Relaxed surfaces of MnPd2 (Pnma)

Miller indices refer to the conventional cell with roughly a = 5.5 Å, b = 4.0 Å, c = 8.2 Å. A slab's termination, or an adsorbate's site, needn't be the most stable one. Unless it was free, the lattice is the bulk crystal's, which may come from another functional.

A (013) slab (20 Mn and 40 Pd atoms), relaxed in r2SCAN:
60
Lattice="5.4649 0 0 0 14.5134 0 0 0 23.4256" pbc="T T F"
Pd 3.269 1.325 7.19
Mn 4.638 3.713 7.211
Pd 3.536 6.16 7.19
Pd 4.928 8.582 7.19
Mn 3.56 10.969 7.211
Pd 4.661 13.417 7.19
Pd 0.528 1.399 7.287
Pd 1.899 3.812 7.284
Mn 0.834 6.263 7.307
Pd 2.204 8.655 7.287
Pd 0.833 11.069 7.284
Mn 1.899 13.52 7.307
Mn 4.66 0.41 9.373
Pd 3.517 2.837 9.438
Pd 4.971 5.232 9.374
Mn 3.537 7.666 9.373
Pd 4.68 10.094 9.438
Pd 3.226 12.489 9.374
Pd 1.95 0.486 9.521
Mn 0.816 2.908 9.53
Pd 2.234 5.334 9.539
Pd 0.783 7.743 9.521
Mn 1.917 10.165 9.53
Pd 0.499 12.591 9.539
Pd 4.952 1.916 11.622
Pd 3.246 9.172 11.622
Mn 3.539 4.35 11.659
Pd 4.678 6.772 11.666
Mn 4.659 11.607 11.659
Pd 3.519 14.029 11.666
Pd 2.219 2.026 11.804
Pd 0.787 4.427 11.76
Mn 1.926 6.849 11.767
Pd 0.513 9.283 11.804
Pd 1.946 11.684 11.76
Mn 0.806 14.105 11.767
Mn 3.548 1.034 13.896
Pd 4.682 3.456 13.904
Pd 3.231 5.864 13.887
Mn 4.649 8.29 13.896
Pd 3.515 10.713 13.904
Pd 4.966 13.121 13.887
Pd 0.785 1.105 13.987
Pd 1.948 8.362 13.987
Mn 1.928 3.532 14.053
Pd 0.493 5.966 14.052
Mn 0.805 10.789 14.053
Pd 2.239 13.223 14.052
Pd 4.632 0.13 16.142
Pd 3.261 2.543 16.139
Mn 4.631 4.935 16.118
Pd 3.565 7.387 16.142
Pd 4.936 9.8 16.139
Mn 3.566 12.192 16.118
Mn 1.905 0.229 16.215
Pd 0.537 2.617 16.236
Pd 1.929 5.039 16.236
Mn 0.827 7.486 16.215
Pd 2.195 9.873 16.236
Pd 0.803 12.296 16.236

A (210) slab (20 Mn and 40 Pd atoms), relaxed in r2SCAN:
60
Lattice="8.1439 0 0 0 9.6956 0 0 0 23.5736" pbc="T T F"
Mn 4.821 1.17 7.21
Pd 6.219 3.613 7.163
Mn 7.395 6.017 7.21
Pd 5.997 8.461 7.163
Pd 7.51 1.116 7.258
Pd 4.706 5.964 7.258
Pd 2.159 0.998 7.396
Mn 0.772 3.402 7.418
Pd 3.46 3.464 7.374
Pd 1.913 5.846 7.396
Pd 0.612 8.312 7.374
Mn 3.3 8.25 7.418
Pd 6.016 2.072 9.397
Mn 4.84 4.458 9.428
Pd 6.2 6.919 9.397
Mn 7.376 9.306 9.428
Pd 7.532 4.466 9.453
Pd 4.684 9.314 9.453
Pd 0.624 1.912 9.638
Mn 3.304 1.929 9.611
Mn 0.768 6.776 9.611
Pd 3.448 6.76 9.638
Pd 2.131 4.318 9.659
Pd 1.941 9.166 9.659
Pd 6.204 0.53 11.653
Pd 4.698 2.913 11.711
Mn 7.387 2.942 11.686
Pd 6.011 5.378 11.653
Mn 4.829 7.79 11.686
Pd 7.517 7.761 11.711
Mn 0.757 0.366 11.888
Pd 3.445 0.395 11.862
Pd 1.939 2.777 11.921
Pd 0.627 5.242 11.862
Mn 3.315 5.213 11.888
Pd 2.132 7.625 11.921
Pd 7.52 1.395 13.936
Pd 6.202 3.838 13.915
Pd 4.696 6.243 13.936
Pd 6.013 8.685 13.915
Mn 4.84 1.379 13.963
Mn 7.376 6.227 13.963
Mn 0.768 3.697 14.146
Pd 3.46 3.689 14.12
Pd 0.612 8.537 14.12
Mn 3.304 8.545 14.146
Pd 2.128 1.236 14.176
Pd 1.944 6.084 14.176
Pd 5.985 2.309 16.177
Pd 7.532 4.692 16.199
Mn 4.844 4.753 16.157
Pd 6.231 7.157 16.177
Pd 4.684 9.54 16.199
Mn 7.372 9.601 16.157
Pd 0.634 2.192 16.316
Pd 3.438 7.04 16.316
Mn 3.323 2.138 16.364
Pd 2.147 4.543 16.41
Mn 0.749 6.986 16.364
Pd 1.924 9.39 16.41

A (001) slab (8 Mn and 16 Pd atoms), relaxed in r2SCAN:
24
Lattice="4.0044 0 0 0 5.4649 0 0 0 29.3247" pbc="T T F"
Pd 3.003 4.654 7.237
Mn 3.003 1.885 7.399
Pd 1.001 3.253 8.439
Pd 1.001 0.52 8.573
Mn 3.003 4.663 9.826
Pd 3.003 1.939 9.999
Pd 1.001 3.512 11.216
Mn 1.001 0.796 11.347
Pd 3.003 4.946 12.522
Pd 3.003 2.215 12.73
Mn 1.001 3.536 13.902
Pd 1.001 0.782 14.044
Pd 3.003 4.683 15.281
Mn 3.003 1.929 15.422
Pd 1.001 3.25 16.595
Pd 1.001 0.519 16.803
Mn 3.003 4.669 17.978
Pd 3.003 1.953 18.108
Pd 1.001 3.526 19.326
Mn 1.001 0.802 19.498
Pd 3.003 4.945 20.751
Pd 3.003 2.211 20.886
Mn 1.001 3.579 21.926
Pd 1.001 0.811 22.087

A (010) slab (12 Mn and 24 Pd atoms), relaxed in r2SCAN:
36
Lattice="5.4649 0 0 0 8.1439 0 0 0 24.2909" pbc="T T F"
Pd 5.113 1.809 7.146
Pd 2.38 2.263 7.146
Mn 1.83 4.878 7.136
Mn 4.562 7.338 7.136
Pd 4.565 4.589 7.172
Pd 1.833 7.627 7.172
Pd 3.54 0.627 9.126
Pd 0.807 3.445 9.126
Pd 3.186 6.02 9.09
Pd 0.454 6.196 9.09
Mn 0.833 0.785 9.177
Mn 3.565 3.287 9.177
Pd 4.677 4.701 11.129
Mn 1.916 4.826 11.128
Mn 4.649 7.39 11.128
Pd 1.945 7.515 11.129
Pd 4.956 1.939 11.169
Pd 2.223 2.133 11.169
Pd 3.242 6.011 13.122
Pd 0.509 6.205 13.122
Pd 3.52 0.629 13.162
Mn 0.816 0.754 13.163
Mn 3.549 3.318 13.163
Pd 0.788 3.443 13.162
Mn 1.899 4.857 15.114
Mn 4.632 7.358 15.114
Pd 5.011 1.948 15.201
Pd 2.279 2.124 15.201
Pd 4.657 4.699 15.165
Pd 1.925 7.517 15.165
Pd 3.632 0.517 17.119
Pd 0.9 3.555 17.119
Pd 3.085 5.88 17.145
Pd 0.352 6.335 17.145
Mn 0.903 0.806 17.155
Mn 3.635 3.266 17.155

A (012) slab (16 Mn and 32 Pd atoms), relaxed in r2SCAN:
48
Lattice="5.4649 0 0 0 11.4221 0 0 0 25.3371" pbc="T T F"
Mn 4.601 0.13 7.304
Pd 1.847 0.241 7.395
Pd 3.257 9.247 7.683
Pd 0.518 9.303 7.75
Pd 4.667 6.875 8.121
Mn 1.908 6.995 8.216
Mn 3.582 4.48 8.576
Pd 0.855 4.593 8.65
Pd 5.035 2.112 8.936
Pd 2.306 2.268 9.136
Pd 3.509 11.195 9.605
Mn 0.796 11.25 9.693
Mn 4.655 8.777 9.991
Pd 1.944 8.878 10.121
Pd 3.237 6.383 10.439
Pd 0.506 6.516 10.581
Pd 4.679 4.028 10.927
Mn 1.916 4.151 11.034
Mn 3.558 1.667 11.415
Pd 0.795 1.759 11.505
Pd 4.946 10.693 11.921
Pd 2.215 10.833 12.067
Pd 3.514 8.347 12.401
Mn 0.8 8.448 12.496
Mn 4.665 5.973 12.841
Pd 1.951 6.074 12.936
Pd 3.25 3.588 13.27
Pd 0.519 3.728 13.416
Pd 4.67 1.24 13.832
Mn 1.907 1.332 13.922
Mn 3.549 10.27 14.303
Pd 0.786 10.393 14.41
Pd 4.959 7.905 14.756
Pd 2.228 8.038 14.898
Pd 3.521 5.543 15.216
Mn 0.81 5.644 15.346
Mn 4.669 3.171 15.644
Pd 1.956 3.226 15.732
Pd 3.159 0.731 16.201
Pd 0.43 0.887 16.401
Pd 4.609 9.828 16.687
Mn 1.883 9.941 16.761
Mn 3.557 7.425 17.12
Pd 0.798 7.546 17.216
Pd 4.947 5.118 17.587
Pd 2.208 5.174 17.654
Pd 3.618 2.758 17.942
Mn 0.865 2.868 18.034
